Relaxed structures from a DFT study of an ordered monolayer of the thiol C18H38S (R-SH → RS* + H*, R = octadecyl, H* on a surface anion) on bare rutile SnO2(110)

They can include metastable forms, forms that only their symmetry keeps from distorting, and reference structures, such as a clean host or a free molecule. Many lattices were held, and may come from another functional. Learned potentials proposed many of the starting structures, and made any amorphous part.

A slab (36 C, 76 H, 48 O, 2 S and 24 Sn atoms), relaxed in rev-vdW-DF2 with the first 36 atoms held:
186
Lattice="7.8635 5.4987 0 -3.8451 5.4987 0 0 0 54" pbc="T T F"
O 0.697 4.582 1
O 3.318 6.415 1
O 5.939 8.248 1
Sn -0.614 3.666 2.164
Sn 2.007 5.498 2.164
Sn 4.628 7.331 2.164
O 0.594 1.937 2.285
O 3.216 3.77 2.285
O -1.823 5.394 2.286
O 5.837 5.603 2.285
O 0.799 7.226 2.286
O 3.42 9.059 2.286
Sn 2.619 1.833 2.57
Sn 5.24 3.666 2.57
Sn 7.861 5.499 2.57
O 0.697 4.582 3.616
O 3.318 6.415 3.616
O 5.939 8.248 3.616
O 2.619 1.833 4.556
O 5.24 3.666 4.556
O 7.861 5.499 4.556
Sn 0.696 4.582 5.634
Sn 3.317 6.415 5.634
Sn 5.939 8.248 5.634
O 0.139 2.589 5.745
O 2.76 4.421 5.745
O -1.367 4.743 5.744
O 5.381 6.254 5.745
O 1.254 6.576 5.744
O 3.875 8.409 5.744
Sn 1.308 0.917 5.898
Sn 3.929 2.749 5.898
Sn 6.551 4.582 5.898
O 2.619 1.833 7.166
O 5.24 3.666 7.166
O 7.861 5.499 7.166
O 0.714 4.556 7.747
O 3.372 6.413 7.789
O 5.921 8.195 7.788
Sn -0.629 3.635 9.05
O -1.787 5.329 9.116
Sn 2.039 5.503 9.052
O 0.848 7.172 9.114
O 0.569 1.971 9.216
O 3.188 3.805 9.206
Sn -1.209 7.307 9.231
Sn 4.635 7.318 9.2
O 3.454 9.005 9.209
Sn -3.827 5.483 9.26
O 5.821 5.63 9.275
Sn 1.398 9.143 9.255
O 0.663 4.627 10.337
O -1.92 2.797 10.505
O 3.28 6.408 10.51
O -3.724 5.422 11.335
O -1.127 7.205 11.255
O 1.408 9.036 11.325
Sn 0.706 4.552 12.32
O 0.194 2.589 12.424
O 5.43 6.205 12.431
O 2.723 4.349 12.465
Sn -1.89 2.714 12.64
Sn 2.734 10.028 12.559
O -1.284 4.713 12.735
Sn 3.352 6.339 12.652
Sn -2.453 6.429 12.666
O 1.266 6.479 12.71
Sn 0.068 8.167 12.682
O 3.894 8.359 12.665
O 2.595 1.867 13.968
O 1.416 9.173 13.987
O 4.045 10.947 13.966
H 4.785 4.412 14.517
H 7.492 6.026 14.669
H 2.233 3.97 15.004
H 0.476 5.854 14.98
S -1.512 2.353 15.083
S 3.606 5.999 15.133
H -2.01 4.656 15.576
C 2.281 4.844 15.675
H 3.561 9.023 15.698
C 0.903 5.442 15.912
C -2.181 3.711 16.115
H 0.253 4.597 16.197
H -1.06 7.352 16.342
H 2.689 4.468 16.63
C 4.236 9.09 16.569
H 1.415 7.403 16.696
H 0.061 0.236 16.882
H -1.515 3.712 16.996
H 5.589 4.793 17.037
C 0.821 6.518 16.997
H 4.093 8.155 17.138
C -0.63 6.922 17.266
C 3.873 10.297 17.438
H -1.221 6.01 17.472
H 1.144 3.196 17.71
C 6.267 4.814 17.914
H 1.283 6.13 17.927
H 6.16 6.956 18.163
H 3.607 3.307 18.276
H -3.32 4.826 18.321
C 3.016 2.385 18.435
H 3.818 6.073 18.437
H 2.211 9.394 18.494
C 1.542 2.742 18.639
H 0.959 1.812 18.78
C 5.957 6.047 18.763
H -0.497 4.618 19.032
C 4.525 6.098 19.29
H -0.431 7.427 19.363
H 4.449 8.246 19.548
H 6.66 6.085 19.62
H 1.908 4.589 19.712
C 1.285 3.679 19.816
H 4.32 5.187 19.886
H 2.104 7.353 19.852
H -0.813 3.177 20.006
C -0.182 4.085 19.951
C 4.248 7.335 20.145
H -2.227 5.93 20.364
C 2.823 7.392 20.694
H 1.619 3.189 20.752
H 2.738 9.543 20.93
H 4.966 7.363 20.989
H 0.177 5.873 21.116
H 4.246 3.147 21.245
C -0.462 4.97 21.164
H -2.566 4.488 21.328
C -1.926 5.391 21.283
H 2.629 6.487 21.302
C 2.545 8.637 21.537
H -0.129 1.74 21.705
H -0.159 4.434 22.085
C 1.119 8.689 22.087
H 4.873 5.341 22.321
H 3.264 8.677 22.379
H 2.282 1.673 22.456
C -2.206 6.272 22.5
C 0.176 1.199 22.623
H 2.536 4.446 22.625
H 7.398 5.797 22.669
H 0.928 7.784 22.695
C 4.679 4.434 22.928
H -1.878 3.039 23.083
H -1.906 5.73 23.418
C 3.251 4.485 23.472
H 3.162 6.634 23.718
C -0.094 2.077 23.844
H 0.543 2.981 23.794
H 5.395 4.477 23.773
C -1.557 2.494 23.992
H 0.822 5.75 24.003
H 5.67 7.089 24.043
H 3.056 3.576 24.073
C 2.962 5.725 24.318
H 4.252 9.808 24.469
H 0.224 1.535 24.756
C 1.531 5.776 24.855
H 1.448 7.922 25.125
C -1.813 3.366 25.222
H -1.175 4.269 25.166
H 3.674 5.762 25.167
H 1.329 4.862 25.446
H -0.895 7.014 25.39
C 4.59 9.285 25.387
H 3.955 8.383 25.473
C 1.243 7.007 25.714
H 6.374 5.632 25.857
H -1.486 2.821 26.13
C -0.19 7.058 26.244
H 3.56 3.706 26.475
H -2.871 5.59 26.502
H 1.951 7.031 26.567
C 4.355 10.192 26.596
H 1.194 2.82 26.754
C 6.74 5.114 26.76
H -0.39 6.152 26.849
H 2.246 9.738 26.923
C 3.353 2.804 27.08
H 4.697 9.671 27.511
C 1.912 2.849 27.591
H 6.606 5.797 27.614
H 4.052 2.846 27.936
H 1.694 1.988 28.244
H 1.714 3.766 28.168

A slab (48 O and 24 Sn atoms), relaxed in rev-vdW-DF2 with the first 36 atoms held:
72
Lattice="7.8635 5.4987 0 -3.8451 5.4987 0 0 0 54" pbc="T T F"
O 0.697 4.582 1
O 3.318 6.415 1
O 5.939 8.248 1
Sn -0.614 3.665 2.164
Sn 2.007 5.498 2.164
Sn 4.628 7.331 2.164
O 0.594 1.937 2.285
O 3.216 3.77 2.285
O -1.823 5.394 2.286
O 5.837 5.603 2.285
O 0.799 7.226 2.286
O 3.42 9.059 2.286
Sn 2.619 1.833 2.57
Sn 5.24 3.666 2.57
Sn 7.861 5.499 2.57
O 0.697 4.582 3.616
O 3.318 6.415 3.616
O 5.939 8.248 3.616
O 2.619 1.833 4.556
O 5.24 3.666 4.556
O 7.861 5.499 4.556
Sn 0.696 4.582 5.634
Sn 3.317 6.415 5.634
Sn 5.939 8.248 5.634
O 0.139 2.589 5.745
O 2.76 4.421 5.745
O -1.367 4.743 5.744
O 5.381 6.254 5.745
O 1.254 6.576 5.744
O 3.875 8.409 5.744
Sn 1.308 0.917 5.898
Sn 3.929 2.749 5.898
Sn 6.551 4.582 5.898
O 2.619 1.833 7.166
O 5.24 3.666 7.166
O 7.861 5.499 7.166
O 0.696 4.583 7.743
O 3.317 6.415 7.743
O 5.938 8.249 7.743
Sn -0.614 3.666 9.026
Sn 2.006 5.499 9.027
Sn 4.628 7.332 9.026
O 0.555 1.992 9.179
O 3.176 3.825 9.179
O -1.785 5.339 9.18
O 5.798 5.659 9.18
O 0.836 7.172 9.179
O 3.457 9.005 9.18
Sn 2.618 1.832 9.296
Sn 5.238 3.667 9.295
Sn 7.861 5.498 9.296
O 0.695 4.583 10.39
O 3.316 6.415 10.39
O 5.937 8.249 10.39
O 2.618 1.834 11.344
O 5.239 3.666 11.343
O 7.86 5.5 11.345
Sn 0.694 4.584 12.395
Sn 3.315 6.418 12.396
Sn 5.937 8.249 12.395
O 0.101 2.643 12.7
O 2.721 4.476 12.701
O -1.333 4.692 12.703
O 5.342 6.309 12.701
O 1.288 6.525 12.702
O 3.91 8.358 12.703
Sn 1.307 0.919 12.82
Sn 3.928 2.752 12.818
Sn 6.55 4.585 12.819
O 2.617 1.837 14.014
O 5.238 3.669 14.013
O 7.858 5.503 14.014

A slab (48 O and 24 Sn atoms), relaxed in rev-vdW-DF2 with the first 36 atoms held:
72
Lattice="-9.0874 1.8329 0 1.2239 -7.3316 0 0 0 54" pbc="T T F"
O -0.701 -4.583 1
O -7.167 -0.917 1
O -4.546 0.916 1
Sn -2.011 -5.499 2.164
Sn 0.61 -3.666 2.164
Sn -5.856 0 2.164
O -5.841 -5.604 2.286
O -3.22 -3.771 2.286
O -7.269 -3.562 2.285
O -0.599 -1.938 2.286
O -4.648 -1.729 2.285
O -2.027 0.104 2.285
Sn -5.245 -3.666 2.57
Sn -2.623 -1.833 2.57
Sn -0.002 0 2.57
O -0.701 -4.583 3.616
O -7.167 -0.917 3.616
O -4.546 0.916 3.616
O -5.245 -3.666 4.556
O -2.624 -1.833 4.556
O -0.003 0 4.556
Sn -0.701 -4.582 5.634
Sn -7.167 -0.917 5.634
Sn -4.546 0.916 5.634
O -1.258 -6.576 5.745
O -2.765 -4.422 5.744
O -7.725 -2.91 5.745
O -0.144 -2.589 5.744
O -5.103 -1.077 5.745
O -6.61 1.077 5.744
Sn -6.555 -4.582 5.898
Sn -3.934 -2.749 5.898
Sn -1.313 -0.916 5.898
O -5.245 -3.666 7.166
O -2.623 -1.833 7.166
O -0.002 0 7.166
O -3.331 -6.404 7.743
O -0.709 -4.571 7.743
O -7.176 -0.905 7.744
Sn -2.016 -5.495 9.026
Sn 0.606 -3.662 9.027
Sn -5.861 0.003 9.027
O -5.806 -5.655 9.199
O -3.185 -3.822 9.199
O -7.311 -3.504 9.162
O -0.564 -1.989 9.198
O -4.69 -1.671 9.161
O -2.069 0.162 9.162
Sn 1.216 -7.325 9.296
Sn -5.251 -3.66 9.296
Sn -2.63 -1.827 9.296
O -0.693 -4.597 10.39
O -7.16 -0.93 10.391
O -4.538 0.902 10.391
O 1.195 -7.298 11.344
O -5.272 -3.632 11.345
O -2.651 -1.799 11.344
Sn -0.707 -4.581 12.396
Sn -7.174 -0.915 12.397
Sn -4.552 0.916 12.397
O -1.306 -6.515 12.745
O -2.739 -4.466 12.661
O -7.773 -2.849 12.748
O -0.118 -2.633 12.659
O -5.152 -1.017 12.747
O -6.584 1.033 12.661
Sn -6.564 -4.578 12.819
Sn -3.943 -2.745 12.819
Sn -1.322 -0.912 12.818
O -5.238 -3.683 14.014
O -2.617 -1.85 14.014
O -9.082 1.813 14.013

A slab (18 C, 38 H, 32 O, 1 S and 16 Sn atoms), relaxed in rev-vdW-DF2 with the first 24 atoms held:
105
Lattice="-6.4663 3.6658 0 -5.2423 -3.6658 0 0 0 54" pbc="T T F"
O -7.167 -0.917 1
O -4.546 0.916 1
Sn -5.856 0 2.164
Sn -3.235 1.833 2.164
O -4.648 -1.729 2.285
O -9.686 -0.105 2.286
O -2.027 0.104 2.285
O -7.065 1.728 2.286
Sn -2.623 -1.833 2.57
Sn -0.002 0 2.57
O -7.167 -0.917 3.616
O -4.546 0.916 3.616
O -2.624 -1.833 4.556
O -0.003 0 4.556
Sn -7.167 -0.917 5.634
Sn -4.546 0.916 5.634
O -5.103 -1.077 5.745
O -9.231 -0.756 5.744
O -2.482 0.756 5.745
O -6.61 1.077 5.744
Sn -3.934 -2.749 5.898
Sn -1.313 -0.916 5.898
O -2.623 -1.833 7.166
O -0.002 0 7.166
O -7.179 -0.901 7.764
O -4.565 0.946 7.763
Sn -8.47 -1.808 9.081
Sn -5.882 0 9.075
Sn -5.257 -3.648 9.246
O -4.686 -1.667 9.154
O -9.656 -0.136 9.222
O -2.072 0.163 9.153
O -7.045 1.689 9.223
Sn -2.636 -1.813 9.281
O -4.532 0.891 10.362
O -7.152 -0.931 10.502
O -5.318 -3.565 11.278
O -2.67 -1.758 11.361
Sn -4.581 0.962 12.341
O -9.281 -0.753 12.478
O -6.589 1.119 12.558
Sn -3.997 -2.729 12.688
O -5.092 -0.97 12.717
Sn -7.191 -0.894 12.664
Sn -1.306 -0.851 12.693
O -2.59 0.777 12.722
O -5.27 -3.622 13.96
O -9.069 1.802 14.019
H -8.565 1.093 14.555
H -4.084 1.701 14.793
S -7.395 -0.514 15.132
H -4.31 -0.718 15.56
C -8.688 -1.708 15.658
H -2.057 0.298 15.7
H -9.349 -1.157 16.344
C -2.876 0.71 16.316
H -4.639 -3.1 16.468
C -3.955 -0.349 16.539
H -4.836 0.104 17.03
H -8.976 1.755 16.955
H -2.421 1 17.281
C -3.46 -1.525 17.377
H -6.302 1.956 17.45
C -4.473 -2.665 17.474
H -5.453 -2.255 17.785
H -9.486 -0.424 18.229
H -3.213 -1.163 18.394
H -6.809 -0.351 18.462
C -10.518 -0.089 18.459
C -6.212 2.37 18.475
H -7.231 2.701 18.752
H -4.738 0.936 19.151
C -5.755 1.272 19.434
C -6.692 0.066 19.484
H -10.459 0.342 19.477
H -2.035 1.002 19.501
H -7.702 0.399 19.791
H -5.202 -1.37 20.115
C -6.207 -1.03 20.432
C -7.149 -2.231 20.513
H -2.489 -1.29 20.537
H -5.657 1.697 20.452
H -8.155 -1.889 20.822
H -0.417 0.002 21.155
H -6.074 -0.603 21.446
C -2.364 -0.857 21.549
C -1.422 0.344 21.468
H -9.438 0.101 21.568
H -3.372 -0.516 21.856
H -7.352 1.364 22.186
H -6.533 -2.889 22.48
H -4.637 1.479 22.531
C -8.351 1.716 22.504
C -9.307 0.527 22.582
H -10.309 0.882 22.892
H -7.833 -0.917 23.241
C -8.846 -0.579 23.533
H -8.215 2.145 23.516
C -4.554 1.889 23.556
H -5.568 2.237 23.824
H -3.11 0.415 24.267
H -4.807 -0.08 24.476
C -4.12 0.782 24.514
H -8.747 -0.167 24.556
H -4.096 1.145 25.554

A slab (18 C, 38 H, 32 O, 1 S and 16 Sn atoms), relaxed in rev-vdW-DF2 with the first 24 atoms held:
105
Lattice="-6.4663 3.6658 0 -5.2423 -3.6658 0 0 0 54" pbc="T T F"
O -7.167 -0.917 1
O -4.546 0.916 1
Sn -5.856 0 2.164
Sn -3.235 1.833 2.164
O -4.648 -1.729 2.285
O -9.686 -0.105 2.286
O -2.027 0.104 2.285
O -7.065 1.728 2.286
Sn -2.623 -1.833 2.57
Sn -0.002 0 2.57
O -7.167 -0.917 3.616
O -4.546 0.916 3.616
O -2.624 -1.833 4.556
O -0.003 0 4.556
Sn -7.167 -0.917 5.634
Sn -4.546 0.916 5.634
O -5.103 -1.077 5.745
O -9.231 -0.756 5.744
O -2.482 0.756 5.745
O -6.61 1.077 5.744
Sn -3.934 -2.749 5.898
Sn -1.313 -0.916 5.898
O -2.623 -1.833 7.166
O -0.002 0 7.166
O -7.184 -0.89 7.761
O -4.555 0.929 7.763
Sn -5.845 0.022 9.077
Sn -3.259 1.833 9.074
Sn -2.632 -1.818 9.244
O -4.69 -1.672 9.16
O -9.665 -0.144 9.217
O -2.063 0.166 9.157
O -7.032 1.695 9.216
Sn -5.255 -3.65 9.28
O -7.154 -0.937 10.358
O -4.534 0.906 10.501
O -2.676 -1.74 11.276
O -5.282 -3.61 11.36
Sn -7.195 -0.881 12.337
O -9.203 -0.72 12.536
O -6.662 1.061 12.542
Sn -3.914 -2.687 12.684
O -5.196 -1.061 12.671
Sn -1.366 -0.901 12.694
Sn -4.568 0.934 12.661
O -2.462 0.858 12.726
O -2.648 -1.788 13.962
O -6.426 3.635 14.015
H -5.892 2.95 14.551
H -6.183 -1.537 14.926
S -4.7 1.349 15.127
H -7.06 0.733 15.351
C -6.121 0.429 15.847
C -5.967 -1.087 15.912
H -1.929 0.082 15.898
H -4.914 -1.352 16.121
H -7.929 -1.357 16.789
C -1.643 0.422 16.91
H -6.161 0.846 16.869
H -9.239 1.561 16.881
C -6.896 -1.715 16.952
H -0.611 0.055 17.083
H -3.624 0.133 17.716
C -2.557 -1.743 17.907
H -10.136 -0.643 17.933
C -2.592 -0.214 17.923
H -6.602 -1.363 17.959
H -7.994 1.582 18.14
H -4.561 -2.058 18.661
C -3.529 -2.376 18.901
C -9.932 -0.237 18.945
H -2.352 0.149 18.942
H -5.771 0.854 19.05
H -8.901 -0.557 19.194
H -6.7 3.121 19.688
H -3.323 -1.976 19.915
C -5.59 1.297 20.05
C -5.668 2.821 19.951
H -6.713 -1.256 20.134
H -4.561 0.996 20.325
H -7.61 1.011 20.774
H -10.718 -0.407 20.951
C -6.582 0.701 21.049
C -6.518 -0.824 21.136
H -2.421 0.299 21.204
H -5.489 -1.136 21.4
H -8.533 -1.103 21.873
C -7.506 -1.421 22.137
H -6.396 1.134 22.052
C -2.206 0.718 22.207
H -3.308 -1.828 22.271
H -1.174 0.4 22.45
H -4.208 0.432 22.978
H -7.31 -0.998 23.142
C -3.176 0.113 23.223
C -3.118 -1.414 23.282
H -10.705 -0.328 23.329
H -8.557 1.933 23.547
H -5.136 -1.709 23.993
H -2.961 0.527 24.227
C -4.113 -2.026 24.269
C -10.51 0.113 24.321
H -9.511 -0.229 24.639
H -6.006 3.361 25.023
H -3.926 -1.611 25.276

A slab (18 C, 38 H, 32 O, 1 S and 16 Sn atoms), relaxed in rev-vdW-DF2 with the first 24 atoms held:
105
Lattice="5.2423 3.6658 0 -3.8451 5.4987 0 0 0 54" pbc="T T F"
O 0.697 4.582 1
O 3.318 6.415 1
Sn -0.614 3.666 2.164
Sn 2.007 5.498 2.164
O 0.594 1.937 2.285
O 3.216 3.77 2.285
O -1.823 5.394 2.286
O 0.799 7.226 2.286
Sn 2.619 1.833 2.57
Sn 5.24 3.666 2.57
O 0.697 4.582 3.616
O 3.318 6.415 3.616
O 2.619 1.833 4.556
O 5.24 3.666 4.556
Sn 0.696 4.582 5.634
Sn 3.317 6.415 5.634
O 0.139 2.589 5.745
O 2.76 4.421 5.745
O -1.367 4.743 5.744
O 1.254 6.576 5.744
Sn 1.308 0.917 5.898
Sn 3.93 2.749 5.898
O 2.619 1.833 7.166
O 5.24 3.666 7.166
O 0.688 4.591 7.764
O 3.308 6.426 7.76
Sn -0.634 3.658 9.077
Sn 2.019 5.511 9.077
Sn 2.612 1.841 9.239
O 0.548 1.982 9.173
O 3.188 3.827 9.167
O -1.799 5.347 9.208
O 0.834 7.186 9.209
Sn 5.235 3.67 9.29
O 0.712 4.557 10.371
O 3.322 6.405 10.485
O 2.583 1.887 11.267
O 5.21 3.701 11.384
Sn 0.697 4.579 12.363
O -1.322 4.762 12.518
O 2.71 4.433 12.623
Sn 3.302 6.436 12.623
O 1.213 6.539 12.561
Sn 1.349 0.955 12.679
O 0.14 2.639 12.68
Sn 3.872 2.731 12.701
O -3.825 5.48 14.035
O -1.23 7.323 13.974
H -3.336 4.795 14.592
H 0.114 4.964 14.858
S 2.987 6.577 15.091
H 0.113 2.453 15.282
C -0.581 3.122 15.81
C -0.051 4.545 15.879
H -1.773 5.866 16.025
H 0.953 4.5 16.339
H 0.488 7.12 16.253
C -0.924 5.54 16.65
H -0.688 2.729 16.835
H 2.315 2.852 16.777
C -0.122 6.759 17.1
H -1.355 5.03 17.533
C 2.889 2.425 17.621
H 4.567 3.79 17.55
H 2.589 5.248 17.783
H 0.598 6.443 17.88
C 3.765 3.504 18.261
H 2.147 2.068 18.363
C 3.001 4.755 18.685
H -2.543 3.809 18.843
H -0.469 2.323 18.88
H 4.28 3.073 19.142
H 2.126 4.468 19.302
C -1.386 2.09 19.46
C -2.122 3.389 19.777
H -0.385 4.679 19.789
H -2.44 6.144 19.875
H -1.027 1.627 20.398
H 2.248 6.833 20.424
C -1.242 4.438 20.451
C -1.992 5.722 20.795
H -0.288 7.054 20.779
H 1.523 2.997 20.987
H -0.8 4.013 21.373
H -2.842 5.48 21.462
C -1.11 6.772 21.466
C 1.971 2.527 21.883
H 3.725 3.787 21.997
H 1.687 5.271 22.006
H -0.625 6.328 22.355
H 1.12 2.237 22.532
C 2.837 3.55 22.616
C 2.092 4.841 22.943
H -1.398 2.44 23.026
H 1.806 7.58 22.954
H 3.229 3.1 23.549
H 1.212 4.606 23.574
C 2.952 5.891 23.646
C 2.2 7.196 23.912
H -1.285 4.819 23.972
H 1.314 6.985 24.54
C -2.18 4.601 24.579
H 3.335 5.479 24.6
H -2.733 5.546 24.711
H -1.834 4.272 25.572
